Relaxed structures: C2/m CuAl(11-2) on R-3m RbErS2(10-14)

2 cells of CuAl(11-2) on 3 of RbErS2(10-14), with [132] along [20-2-1]; the film is strained by +4.3% and −4.8% in the plane and +0.7% along its normal. The learned potential PET-MAD placed the film on the substrate, for up to three pairs of terminations. DFT then relaxed up to 6 Å on each side of the interface, with the rest of the substrate held and the rest of the film rigid, and the same atoms of each slab alone.

The interface (50 Al, 50 Cu, 21 Er, 21 Rb and 42 S atoms), relaxed in r2SCAN+rVV10:
184
Lattice="0 8.9001 0 -11.9978 0 0 0 0 46.08" pbc="T T F"
S -9.996 0.622 7.105
S -5.997 0.622 7.105
S -1.998 0.622 7.105
Rb -11.992 6.866 7.057
Rb -7.993 6.866 7.057
Rb -3.993 6.866 7.057
Er -7.999 2.354 7.549
Er -3.999 2.354 7.549
Er 0 2.354 7.549
S -9.997 4.267 7.535
S -5.998 4.267 7.535
S -1.999 4.267 7.535
S -7.998 2.446 10.194
S -3.999 2.446 10.194
S 0.001 2.446 10.194
Er -9.999 4.362 10.299
Er -6 4.362 10.299
Er -2 4.362 10.299
Rb -9.996 8.732 10.288
Rb -5.997 8.732 10.288
Rb -1.997 8.732 10.288
S -7.999 6.201 10.51
S -3.999 6.201 10.51
S 0 6.201 10.51
S -9.998 4.314 13.086
S -5.999 4.314 13.086
S -2 4.314 13.086
Rb -7.999 1.712 13.315
Rb -3.999 1.712 13.315
Rb 0 1.712 13.315
Er -7.999 6.162 13.315
Er -3.999 6.162 13.315
Er 0 6.162 13.315
S -9.998 8.009 13.544
S -5.999 8.009 13.544
S -2 8.009 13.544
S -7.999 6.111 16.047
S -3.999 6.111 16.047
S 0 6.111 16.047
Rb -9.998 3.509 16.276
Rb -5.999 3.509 16.276
Rb -2 3.509 16.276
Er -9.998 7.959 16.276
Er -5.999 7.959 16.276
Er -2 7.959 16.276
S -7.999 0.907 16.505
S -3.999 0.907 16.505
S 0 0.907 16.505
S -9.998 7.908 19.008
S -5.999 7.908 19.008
S -2 7.908 19.008
Er -7.999 0.856 19.237
Er -3.999 0.856 19.237
Er 0 0.856 19.237
Rb -7.999 5.306 19.237
Rb -3.999 5.306 19.237
Rb 0 5.306 19.237
S -9.998 2.704 19.466
S -5.999 2.704 19.466
S -2 2.704 19.466
S -11.986 0.804 21.976
S -7.988 0.814 21.965
S -4.015 0.82 21.952
Er -9.98 2.626 22.209
Er -6.007 2.693 22.193
Er -1.997 2.654 22.182
Rb -10.016 7.113 22.212
Rb -5.994 7.101 22.215
Rb -1.98 7.104 22.163
S -4.003 4.506 22.4
S -11.951 4.463 22.496
S -8.036 4.51 22.564
S -1.99 2.586 24.846
S -6.042 2.652 24.907
Rb -3.981 0.1 25.086
S -9.959 2.509 25.089
Er -3.956 4.389 25.147
Rb -7.883 8.836 25.125
Er -0.04 4.355 25.195
S -1.94 6.241 25.218
Rb -0.125 0.066 25.305
Er -7.989 4.448 25.34
S -10.162 6.315 25.342
S -5.883 6.34 25.413
Cu -5.877 2.949 27.181
Al -2.272 6.057 27.532
Al -9.623 1.83 27.567
Al -4.941 6.695 27.617
Al -10.629 6.89 27.649
Cu -10.035 4.377 27.853
Cu -3.974 4.388 27.935
Al -3.93 1.895 28.139
Cu -3.008 8.37 28.19
Cu -8.801 8.48 28.245
Al -8.299 5.946 28.369
Cu -7.917 3.425 28.457
Cu -1.878 3.426 28.511
Al -1.149 1.005 28.574
Al -6.856 1.125 28.551
Al -0.071 5.015 28.927
Cu -0.805 7.415 28.947
Cu -11.376 2.636 29.078
Al -5.959 4.748 29.121
Cu -6.724 7.472 29.13
Cu -10.918 0.094 29.324
Cu -4.864 0.022 29.602
Cu -8.961 1.469 30.118
Cu -2.929 1.37 30.317
Al -9.595 4.082 30.312
Al -3.6 3.976 30.359
Al -2.881 7.737 30.587
Al -8.958 7.813 30.616
Cu -1.646 5.534 30.729
Cu -7.621 5.572 30.772
Al -7.223 2.913 30.878
Al -1.187 2.902 30.864
Cu -6.83 0.323 31.034
Cu -0.791 0.281 31.033
Al -11.567 7.033 31.111
Al -5.514 7.038 31.211
Al -10.8 1.786 31.586
Al -4.838 1.786 31.602
Cu -11.559 4.465 31.639
Cu -5.566 4.439 31.663
Cu -9.626 5.934 32.158
Cu -3.599 5.91 32.182
Cu -7.653 7.348 32.723
Cu -1.654 7.348 32.723
Al -8.41 1.08 32.761
Al -2.411 1.08 32.761
Al -7.687 4.764 33.157
Al -1.688 4.764 33.157
Cu -6.386 2.572 33.283
Cu -0.387 2.572 33.283
Al -11.986 8.842 33.445
Al -5.988 8.842 33.445
Cu -11.589 6.207 33.601
Cu -5.59 6.207 33.601
Al -10.289 4.017 33.73
Al -4.29 4.017 33.73
Al -9.563 7.701 34.124
Al -3.564 7.701 34.124
Cu -10.315 1.441 34.163
Cu -4.316 1.441 34.163
Cu -8.356 2.868 34.687
Cu -2.357 2.868 34.687
Cu -6.388 4.329 35.205
Cu -0.389 4.329 35.205
Al -7.172 6.966 35.303
Al -1.173 6.966 35.303
Al -6.427 1.761 35.71
Al -0.428 1.761 35.71
Cu -11.154 8.45 35.778
Cu -5.155 8.45 35.778
Al -10.755 5.855 35.986
Al -4.756 5.855 35.986
Cu -10.334 3.204 36.137
Cu -4.335 3.204 36.137
Al -9.035 1.022 36.268
Al -3.036 1.022 36.268
Al -8.349 4.662 36.549
Al -2.349 4.662 36.549
Cu -9.07 7.359 36.672
Cu -3.071 7.359 36.672
Cu -7.084 8.705 37.308
Cu -1.085 8.705 37.308
Cu -11.14 1.254 37.734
Cu -5.142 1.254 37.734
Al -11.919 4.121 37.79
Al -5.92 4.121 37.79
Cu -9.906 5.434 38.334
Cu -3.907 5.434 38.334
Al -11.094 7.636 38.27
Al -5.095 7.636 38.27
Cu -9.109 0.211 38.62
Cu -3.11 0.211 38.62
Al -7.673 6.665 38.619
Al -1.674 6.665 38.619
Al -7.254 1.892 38.718
Al -1.255 1.892 38.718
Al -9.733 2.837 38.73
Al -3.734 2.837 38.73
Cu -7.891 4.265 39.035
Cu -1.892 4.265 39.035

The strained slab of C2/m CuAl(11-2) alone (50 Al and 50 Cu atoms), relaxed in r2SCAN+rVV10:
100
Lattice="0 8.9001 0 -11.9978 0 0 0 0 25.6" pbc="T T F"
Cu -5.87 2.908 7.033
Al -9.605 1.693 7.22
Cu -3.995 4.353 7.31
Al -3.801 1.783 7.369
Cu -10.082 4.315 7.372
Al -10.702 6.905 7.5
Al -4.711 6.88 7.499
Al -8.266 5.868 7.572
Al -2.262 5.905 7.597
Cu -8.809 8.345 7.656
Cu -2.858 8.394 7.697
Al -6.942 0.994 8.005
Al -1.004 0.987 8.001
Cu -7.968 3.387 8.05
Cu -1.873 3.37 8.057
Al -5.984 4.827 8.588
Al -0.025 4.935 8.631
Cu -6.765 7.404 8.603
Cu -0.78 7.442 8.62
Cu -11.331 2.59 8.689
Cu -10.855 0.078 8.989
Cu -4.858 0.044 9.056
Cu -8.924 1.439 9.709
Cu -2.916 1.41 9.725
Al -3.607 4.012 9.781
Al -9.581 4.069 9.855
Al -2.917 7.747 10.108
Al -8.907 7.757 10.08
Cu -7.633 5.546 10.249
Cu -1.657 5.554 10.293
Al -7.17 2.882 10.368
Al -1.204 2.899 10.418
Cu -6.795 0.295 10.554
Cu -0.803 0.285 10.565
Al -11.514 7.03 10.688
Al -5.525 7.004 10.685
Al -10.785 1.766 11.136
Al -4.796 1.771 11.107
Cu -11.555 4.448 11.187
Cu -5.543 4.418 11.157
Cu -9.599 5.91 11.7
Cu -3.607 5.901 11.713
Cu -7.643 7.331 12.239
Cu -1.644 7.331 12.239
Al -8.4 1.063 12.277
Al -2.401 1.063 12.277
Al -7.677 4.748 12.673
Al -1.678 4.748 12.673
Cu -6.376 2.556 12.799
Cu -0.377 2.556 12.799
Al -11.976 8.825 12.961
Al -5.977 8.825 12.961
Cu -11.579 6.19 13.117
Cu -5.58 6.19 13.117
Al -10.279 4.001 13.246
Al -4.28 4.001 13.246
Al -9.553 7.684 13.64
Al -3.554 7.684 13.64
Cu -10.305 1.425 13.679
Cu -4.306 1.425 13.679
Cu -8.346 2.851 14.204
Cu -2.347 2.851 14.204
Cu -6.378 4.313 14.722
Cu -0.379 4.313 14.722
Al -7.162 6.95 14.819
Al -1.163 6.95 14.819
Al -6.416 1.745 15.226
Al -0.417 1.745 15.226
Cu -11.144 8.434 15.294
Cu -5.145 8.434 15.294
Al -10.745 5.838 15.502
Al -4.745 5.838 15.502
Cu -10.324 3.187 15.653
Cu -4.325 3.187 15.653
Al -9.024 1.006 15.784
Al -3.025 1.006 15.784
Al -8.338 4.646 16.066
Al -2.339 4.646 16.066
Cu -9.06 7.342 16.188
Cu -3.061 7.342 16.188
Cu -7.074 8.688 16.825
Cu -1.075 8.688 16.825
Cu -11.13 1.238 17.251
Cu -5.131 1.238 17.251
Al -11.909 4.105 17.307
Al -5.91 4.105 17.307
Al -11.084 7.619 17.787
Al -5.085 7.619 17.787
Cu -9.896 5.417 17.85
Cu -3.897 5.417 17.85
Cu -9.099 0.194 18.136
Cu -3.1 0.194 18.136
Al -7.662 6.649 18.136
Al -1.664 6.649 18.136
Al -7.244 1.876 18.235
Al -1.245 1.876 18.235
Al -9.723 2.82 18.246
Al -3.724 2.82 18.246
Cu -7.881 4.249 18.551
Cu -1.882 4.249 18.551

The interface (50 Al, 50 Cu, 21 Er, 21 Rb and 42 S atoms), relaxed in r2SCAN+rVV10:
184
Lattice="0 8.9001 0 -11.9978 0 0 0 0 46.08" pbc="T T F"
Rb -11.992 6.866 7.045
Rb -7.993 6.866 7.045
Rb -3.993 6.866 7.045
S -9.996 0.622 7.093
S -5.997 0.622 7.093
S -1.998 0.622 7.093
Er -7.999 2.354 7.537
Er -3.999 2.354 7.537
Er 0 2.354 7.537
S -9.997 4.267 7.523
S -5.998 4.267 7.523
S -1.999 4.267 7.523
S -7.998 2.446 10.182
S -3.999 2.446 10.182
S 0.001 2.446 10.182
Er -9.999 4.362 10.287
Er -6 4.362 10.287
Er -2 4.362 10.287
Rb -9.996 8.732 10.276
Rb -5.997 8.732 10.276
Rb -1.997 8.732 10.276
S -7.999 6.201 10.498
S -3.999 6.201 10.498
S 0 6.201 10.498
S -9.998 4.314 13.074
S -5.999 4.314 13.074
S -2 4.314 13.074
Rb -7.999 1.712 13.303
Rb -3.999 1.712 13.303
Rb 0 1.712 13.303
Er -7.999 6.162 13.303
Er -3.999 6.162 13.303
Er 0 6.162 13.303
S -9.998 8.009 13.532
S -5.999 8.009 13.532
S -2 8.009 13.532
S -7.999 6.111 16.035
S -3.999 6.111 16.035
S 0 6.111 16.035
Rb -9.998 3.509 16.264
Rb -5.999 3.509 16.264
Rb -2 3.509 16.264
Er -9.998 7.959 16.264
Er -5.999 7.959 16.264
Er -2 7.959 16.264
S -7.999 0.907 16.493
S -3.999 0.907 16.493
S 0 0.907 16.493
S -9.998 7.908 18.996
S -5.999 7.908 18.996
S -2 7.908 18.996
Er -7.999 0.856 19.225
Er -3.999 0.856 19.225
Er 0 0.856 19.225
Rb -7.999 5.306 19.225
Rb -3.999 5.306 19.225
Rb 0 5.306 19.225
S -9.998 2.704 19.454
S -5.999 2.704 19.454
S -2 2.704 19.454
S -7.977 0.804 21.975
S -4.019 0.805 21.985
S -0.003 0.808 21.95
Rb -6 7.103 22.01
Er -9.977 2.648 22.182
Er -5.996 2.643 22.186
Er -2.025 2.642 22.181
Rb -9.989 7.109 22.217
Rb -2.005 7.138 22.197
S -7.981 4.464 22.441
S -4.008 4.496 22.425
S -0.012 4.486 22.377
S -9.976 2.63 24.874
S -2.084 2.674 24.901
S -6.048 6.312 24.906
Er -0.016 4.346 25.029
Er -3.945 4.604 25.142
Rb -0.012 0.281 25.187
S -5.914 2.651 25.188
Er -8.027 4.476 25.208
Rb -8.07 0.014 25.274
S -10.132 6.26 25.339
S -1.81 6.399 25.344
Rb -4.024 8.899 25.48
Cu -0.011 6.635 26.871
Cu -6.075 6.442 27.062
Cu -10.012 5.243 27.444
Al -6.154 2.443 27.643
Cu -4.058 5.205 27.886
Cu -2.14 3.789 28.023
Cu -8.083 3.861 28.096
Al -2.074 6.436 28.104
Al -0.264 2.362 28.428
Al -8.098 6.357 28.422
Cu -6.855 8.59 28.428
Al -2.636 1.311 28.481
Cu -0.783 8.611 28.472
Al -8.501 1.499 28.609
Cu -0.073 4.901 28.764
Al -10.815 7.15 28.928
Cu -6.084 4.807 28.951
Al -4.892 7.22 28.958
Cu -4.892 0.91 29.248
Cu -10.752 0.827 29.385
Al -4.122 3.307 29.364
Al -10.04 3.55 29.363
Cu -8.842 8.245 29.893
Cu -2.866 8.207 29.855
Al -1.693 4.168 30.497
Cu -0.932 6.824 30.459
Al -7.684 4.194 30.621
Cu -6.917 6.835 30.576
Al -6.88 0.483 30.877
Al -0.917 0.514 30.862
Cu -11.671 2.723 31.023
Cu -5.688 2.701 31.087
Al -11.267 5.333 31.18
Al -5.189 5.321 31.151
Al -3.585 1.26 31.412
Cu -4.795 7.943 31.368
Cu -10.826 7.954 31.352
Al -9.559 1.257 31.488
Al -2.789 6.429 31.891
Al -8.829 6.451 31.896
Cu -9.609 3.835 31.968
Cu -3.563 3.812 31.959
Cu -7.641 2.35 32.48
Cu -1.636 2.347 32.461
Cu -11.677 0.922 33.023
Cu -5.678 0.922 33.023
Al -6.435 7.19 33.061
Al -0.436 7.19 33.061
Al -11.711 3.505 33.457
Al -5.712 3.505 33.457
Cu -10.41 5.697 33.583
Cu -4.411 5.697 33.583
Al -10.011 8.328 33.745
Al -4.013 8.328 33.745
Cu -9.614 2.063 33.901
Cu -3.615 2.063 33.901
Al -8.314 4.253 34.03
Al -2.315 4.253 34.03
Al -7.57 0.555 34.409
Al -1.571 0.555 34.409
Cu -8.336 6.821 34.457
Cu -2.337 6.821 34.457
Cu -6.377 5.394 34.952
Cu -0.379 5.394 34.952
Cu -10.418 3.907 35.536
Cu -4.419 3.907 35.536
Al -11.21 1.345 35.611
Al -5.211 1.345 35.611
Al -10.444 6.495 36.005
Al -4.445 6.495 36.005
Cu -9.181 8.709 36.047
Cu -3.182 8.709 36.047
Al -8.67 2.45 36.252
Al -2.671 2.45 36.252
Cu -8.381 5.059 36.427
Cu -2.382 5.059 36.427
Al -7.049 7.195 36.575
Al -1.05 7.195 36.575
Cu -7.121 0.809 36.998
Cu -1.123 0.809 36.998
Al -6.229 4.158 37.145
Al -0.23 4.158 37.145
Cu -11.09 8.474 37.577
Cu -5.091 8.474 37.577
Cu -9.149 7.028 38.03
Cu -3.15 7.028 38.03
Al -9.862 4.13 38.222
Al -3.863 4.13 38.222
Al -11.491 1.864 38.49
Al -5.492 1.864 38.49
Cu -7.782 2.877 38.543
Cu -1.783 2.877 38.543
Al -9.082 0.66 38.558
Al -3.083 0.66 38.558
Al -11.287 6.324 38.853
Al -5.288 6.324 38.853
Cu -7.125 7.988 38.932
Cu -1.126 7.988 38.932
Al -7.696 5.417 39.076
Al -1.697 5.417 39.076

The strained slab of C2/m CuAl(11-2) alone (50 Al and 50 Cu atoms), relaxed in r2SCAN+rVV10:
100
Lattice="0 8.9001 0 -11.9978 0 0 0 0 25.6" pbc="T T F"
Cu -6.122 6.585 6.773
Cu -0.123 6.585 6.773
Cu -10.095 5.209 7.346
Cu -4.096 5.209 7.346
Cu -8.132 3.836 7.795
Cu -2.133 3.836 7.795
Al -8.735 1.322 8.028
Al -2.736 1.323 8.029
Al -8.156 6.42 7.995
Al -2.157 6.42 7.995
Al -6.317 2.323 8.124
Al -0.317 2.323 8.123
Cu -6.845 8.626 8.147
Cu -0.846 8.626 8.146
Cu -6.084 4.862 8.582
Cu -0.085 4.861 8.582
Al -10.82 7.201 8.634
Al -4.821 7.201 8.634
Cu -10.811 0.807 9.134
Cu -4.812 0.807 9.134
Al -10.062 3.417 9.103
Al -4.063 3.417 9.103
Cu -8.849 8.249 9.619
Cu -2.85 8.249 9.619
Cu -6.913 6.826 10.192
Cu -0.915 6.827 10.192
Al -7.673 4.181 10.281
Al -1.674 4.181 10.281
Al -6.913 0.51 10.579
Al -0.914 0.51 10.579
Cu -11.676 2.702 10.771
Cu -5.677 2.702 10.771
Al -11.223 5.332 10.89
Al -5.224 5.332 10.89
Cu -10.806 7.946 11.094
Cu -4.807 7.946 11.094
Al -9.537 1.256 11.192
Al -3.538 1.256 11.192
Al -8.792 6.45 11.603
Al -2.793 6.45 11.603
Cu -9.575 3.822 11.673
Cu -3.577 3.822 11.673
Cu -7.622 2.353 12.21
Cu -1.623 2.353 12.21
Cu -11.663 0.926 12.739
Cu -5.664 0.926 12.739
Al -6.421 7.194 12.777
Al -0.422 7.194 12.777
Al -11.697 3.509 13.173
Al -5.698 3.509 13.173
Cu -10.396 5.702 13.299
Cu -4.397 5.702 13.299
Al -9.998 8.332 13.461
Al -3.999 8.332 13.461
Cu -9.6 2.067 13.617
Cu -3.601 2.067 13.617
Al -8.3 4.257 13.746
Al -2.301 4.257 13.746
Al -7.556 0.559 14.125
Al -1.557 0.559 14.125
Cu -8.322 6.825 14.173
Cu -2.324 6.825 14.173
Cu -6.364 5.398 14.669
Cu -0.365 5.398 14.669
Al -11.196 1.349 15.327
Al -5.197 1.349 15.327
Cu -10.404 3.911 15.252
Cu -4.405 3.911 15.252
Al -10.43 6.499 15.721
Al -4.431 6.499 15.721
Cu -9.167 8.713 15.763
Cu -3.168 8.713 15.763
Al -8.656 2.454 15.968
Al -2.657 2.454 15.968
Cu -8.367 5.063 16.143
Cu -2.368 5.063 16.143
Al -7.035 7.199 16.291
Al -1.036 7.199 16.291
Cu -7.107 0.813 16.714
Cu -1.109 0.813 16.714
Al -6.215 4.162 16.861
Al -0.216 4.162 16.861
Cu -11.077 8.478 17.294
Cu -5.077 8.478 17.294
Cu -9.135 7.032 17.746
Cu -3.136 7.032 17.746
Al -9.848 4.135 17.938
Al -3.849 4.135 17.938
Al -11.477 1.868 18.206
Al -5.479 1.868 18.206
Al -9.068 0.665 18.274
Al -3.069 0.665 18.274
Cu -7.768 2.881 18.259
Cu -1.769 2.881 18.259
Al -11.273 6.329 18.569
Al -5.274 6.329 18.569
Cu -7.111 7.992 18.648
Cu -1.112 7.992 18.648
Al -7.682 5.421 18.792
Al -1.683 5.421 18.792

The interface (50 Al, 50 Cu, 21 Er, 21 Rb and 42 S atoms), relaxed in r2SCAN+rVV10:
184
Lattice="0 8.9001 0 -11.9978 0 0 0 0 46.08" pbc="T T F"
S -9.996 0.622 7.027
S -5.997 0.622 7.027
S -1.998 0.622 7.027
Rb -11.992 6.866 6.978
Rb -7.993 6.866 6.978
Rb -3.993 6.866 6.978
Er -7.999 2.354 7.47
Er -3.999 2.354 7.47
Er 0 2.354 7.47
S -9.997 4.267 7.457
S -5.998 4.267 7.457
S -1.999 4.267 7.457
S -7.998 2.446 10.116
S -3.999 2.446 10.116
S 0.001 2.446 10.116
Er -9.999 4.362 10.221
Er -6 4.362 10.221
Er -2 4.362 10.221
Rb -9.996 8.732 10.21
Rb -5.997 8.732 10.21
Rb -1.997 8.732 10.21
S -7.999 6.201 10.431
S -3.999 6.201 10.431
S 0 6.201 10.431
S -9.998 4.314 13.008
S -5.999 4.314 13.008
S -2 4.314 13.008
Rb -7.999 1.712 13.237
Rb -3.999 1.712 13.237
Rb 0 1.712 13.237
Er -7.999 6.162 13.237
Er -3.999 6.162 13.237
Er 0 6.162 13.237
S -9.998 8.009 13.466
S -5.999 8.009 13.466
S -2 8.009 13.466
S -7.999 6.111 15.969
S -3.999 6.111 15.969
S 0 6.111 15.969
Rb -9.998 3.509 16.198
Rb -5.999 3.509 16.198
Rb -2 3.509 16.198
Er -9.998 7.959 16.198
Er -5.999 7.959 16.198
Er -2 7.959 16.198
S -7.999 0.907 16.427
S -3.999 0.907 16.427
S 0 0.907 16.427
S -9.998 7.908 18.929
S -5.999 7.908 18.929
S -2 7.908 18.929
Er -7.999 0.856 19.158
Er -3.999 0.856 19.158
Er 0 0.856 19.158
Rb -7.999 5.306 19.158
Rb -3.999 5.306 19.158
Rb 0 5.306 19.158
S -9.998 2.704 19.387
S -5.999 2.704 19.387
S -2 2.704 19.387
S -7.976 0.814 21.905
S -3.991 0.818 21.905
S -0.003 0.822 21.869
Rb -9.975 7.137 22.047
Er -9.976 2.646 22.085
Er -5.983 2.658 22.139
Er -2.006 2.676 22.129
Rb -5.984 7.126 22.18
Rb -2.004 7.098 22.175
S -11.987 4.51 22.271
S -7.962 4.518 22.338
S -4.005 4.486 22.498
S -9.955 2.635 24.767
S -1.931 2.618 24.887
Er -11.917 4.443 24.943
Rb -11.983 0.084 24.98
S -6.038 2.587 24.96
Er -8.059 4.473 25.02
Rb -3.874 0.046 25.111
S -9.989 6.405 25.13
Rb -8.043 0.088 25.308
Er -3.944 4.42 25.319
S -5.986 6.259 25.335
S -1.901 6.196 25.379
Cu -6.651 5.307 27.401
Cu -0.824 5.517 27.426
Al -10.578 6.671 27.419
Al -6.461 2.778 27.464
Al -1.077 3.008 27.794
Al -4.907 6.846 27.868
Cu -11.47 0.815 28.04
Cu -5.502 0.423 28.057
Cu -10.895 4.197 28.118
Cu -4.584 4.288 28.249
Al -0.997 7.781 28.241
Al -3.602 2.042 28.297
Al -9.45 2.214 28.272
Al -7.391 7.515 28.425
Al -8.695 5.056 28.55
Cu -3.39 8.385 28.808
Cu -9.552 8.5 28.76
Al -2.721 5.75 28.858
Cu -7.535 1.054 29.195
Cu -1.561 1.068 29.277
Cu -11.616 2.444 29.899
Cu -5.571 2.387 29.891
Al -6.261 5.083 29.91
Al -0.351 5.087 29.927
Cu -10.287 6.508 30.284
Al -11.555 8.814 30.395
Al -5.609 8.779 30.425
Cu -4.297 6.589 30.529
Al -9.966 3.923 30.627
Al -3.885 3.905 30.613
Cu -9.472 1.349 30.747
Cu -3.482 1.287 30.787
Al -8.306 8.047 30.947
Al -2.224 8.013 30.934
Al -7.48 2.82 31.248
Al -1.475 2.792 31.314
Cu -8.225 5.402 31.26
Cu -2.227 5.413 31.392
Cu -0.268 6.879 31.839
Cu -6.319 6.878 31.861
Al -11.092 2.038 32.479
Al -5.097 2.045 32.477
Cu -10.341 8.327 32.453
Cu -4.341 8.332 32.466
Al -10.363 5.755 32.873
Al -4.364 5.755 32.873
Cu -9.062 3.563 32.999
Cu -3.063 3.563 32.999
Al -8.663 0.932 33.161
Al -2.664 0.932 33.161
Cu -8.265 7.197 33.317
Cu -2.266 7.197 33.317
Al -6.966 5.008 33.446
Al -0.967 5.008 33.446
Al -6.239 8.691 33.84
Al -0.24 8.691 33.84
Cu -6.995 2.427 33.881
Cu -0.996 2.427 33.881
Cu -11.032 3.859 34.397
Cu -5.033 3.859 34.397
Cu -9.069 5.324 34.924
Cu -3.07 5.324 34.924
Al -9.853 7.974 35.004
Al -3.854 7.974 35.004
Al -9.106 2.74 35.416
Al -3.107 2.74 35.416
Cu -7.825 0.531 35.525
Cu -1.827 0.531 35.525
Al -7.451 6.853 35.712
Al -1.452 6.853 35.712
Cu -6.991 4.202 35.827
Cu -0.992 4.202 35.827
Al -11.709 2.007 35.979
Al -5.71 2.007 35.979
Al -11.004 5.687 36.29
Al -5.005 5.687 36.29
Cu -11.737 8.328 36.397
Cu -5.738 8.328 36.397
Cu -9.761 0.798 37.013
Cu -3.762 0.798 37.013
Cu -7.83 2.287 37.461
Cu -1.831 2.287 37.461
Al -8.615 4.909 37.46
Al -2.616 4.909 37.46
Cu -6.6 6.358 38
Cu -0.601 6.358 38
Al -7.72 8.691 38.078
Al -1.721 8.691 38.078
Cu -11.781 1.271 38.352
Cu -5.782 1.271 38.352
Al -6.344 3.843 38.407
Al -0.345 3.843 38.407
Al -9.929 2.829 38.515
Al -3.93 2.829 38.515
Al -10.667 7.901 38.619
Al -4.668 7.901 38.619
Cu -10.546 5.314 38.788
Cu -4.547 5.314 38.788
Cu -8.654 6.741 39.125
Cu -2.655 6.741 39.125

The strained slab of C2/m CuAl(11-2) alone (50 Al and 50 Cu atoms), relaxed in r2SCAN+rVV10:
100
Lattice="0 8.9001 0 -11.9978 0 0 0 0 25.6" pbc="T T F"
Cu -6.701 5.465 7.006
Cu -0.702 5.465 7.006
Al -10.851 6.933 7.202
Al -4.852 6.933 7.202
Al -6.864 3.002 7.336
Al -0.865 3.002 7.336
Al -7.354 7.85 7.307
Al -1.356 7.85 7.307
Cu -11.477 0.62 7.422
Cu -5.478 0.62 7.422
Cu -10.697 4.319 7.681
Cu -4.698 4.319 7.681
Al -9.492 2.139 7.76
Al -3.493 2.139 7.76
Al -8.705 5.634 8.211
Al -2.706 5.634 8.211
Cu -9.456 8.492 8.287
Cu -3.457 8.492 8.287
Cu -7.511 1.027 8.737
Cu -1.512 1.027 8.737
Cu -11.535 2.376 9.368
Cu -5.536 2.376 9.368
Al -6.294 5.075 9.457
Al -0.295 5.075 9.457
Al -11.57 8.729 9.777
Al -5.572 8.729 9.777
Cu -10.3 6.545 9.876
Cu -4.301 6.545 9.876
Al -9.873 3.907 10.047
Al -3.874 3.907 10.047
Cu -9.444 1.3 10.254
Cu -3.445 1.3 10.254
Al -8.194 7.988 10.343
Al -2.195 7.988 10.343
Al -7.443 2.788 10.733
Al -1.444 2.788 10.733
Cu -8.221 5.42 10.821
Cu -2.222 5.42 10.821
Cu -6.264 6.886 11.363
Cu -0.265 6.886 11.363
Al -11.067 2.032 11.929
Al -5.068 2.032 11.929
Cu -10.305 8.313 11.873
Cu -4.306 8.313 11.873
Al -10.33 5.737 12.329
Al -4.331 5.737 12.329
Cu -9.029 3.545 12.456
Cu -3.03 3.545 12.456
Al -8.63 0.915 12.617
Al -2.631 0.915 12.617
Cu -8.233 7.18 12.773
Cu -2.234 7.18 12.773
Al -6.933 4.99 12.902
Al -0.934 4.99 12.902
Cu -6.963 2.41 13.337
Cu -0.964 2.41 13.337
Al -6.207 8.674 13.296
Al -0.208 8.674 13.296
Cu -10.999 3.842 13.853
Cu -5 3.842 13.853
Cu -9.036 5.306 14.38
Cu -3.037 5.306 14.38
Al -9.82 7.956 14.46
Al -3.821 7.956 14.46
Al -9.074 2.722 14.872
Al -3.075 2.722 14.872
Cu -7.793 0.513 14.981
Cu -1.794 0.513 14.981
Al -7.418 6.836 15.168
Al -1.419 6.836 15.168
Cu -6.958 4.184 15.283
Cu -0.959 4.184 15.283
Al -11.677 1.99 15.435
Al -5.678 1.99 15.435
Al -10.971 5.669 15.746
Al -4.972 5.669 15.746
Cu -11.704 8.31 15.853
Cu -5.705 8.31 15.853
Cu -9.728 0.78 16.469
Cu -3.729 0.78 16.469
Cu -7.798 2.269 16.917
Cu -1.799 2.269 16.917
Al -8.582 4.891 16.916
Al -2.584 4.891 16.916
Cu -6.567 6.34 17.456
Cu -0.568 6.34 17.456
Al -7.687 8.674 17.535
Al -1.688 8.674 17.535
Cu -11.749 1.253 17.808
Cu -5.75 1.253 17.808
Al -6.312 3.825 17.863
Al -0.313 3.825 17.863
Al -9.896 2.811 17.971
Al -3.897 2.811 17.971
Al -10.634 7.883 18.075
Al -4.635 7.883 18.075
Cu -10.513 5.297 18.244
Cu -4.514 5.297 18.244
Cu -8.621 6.724 18.581
Cu -2.622 6.724 18.581
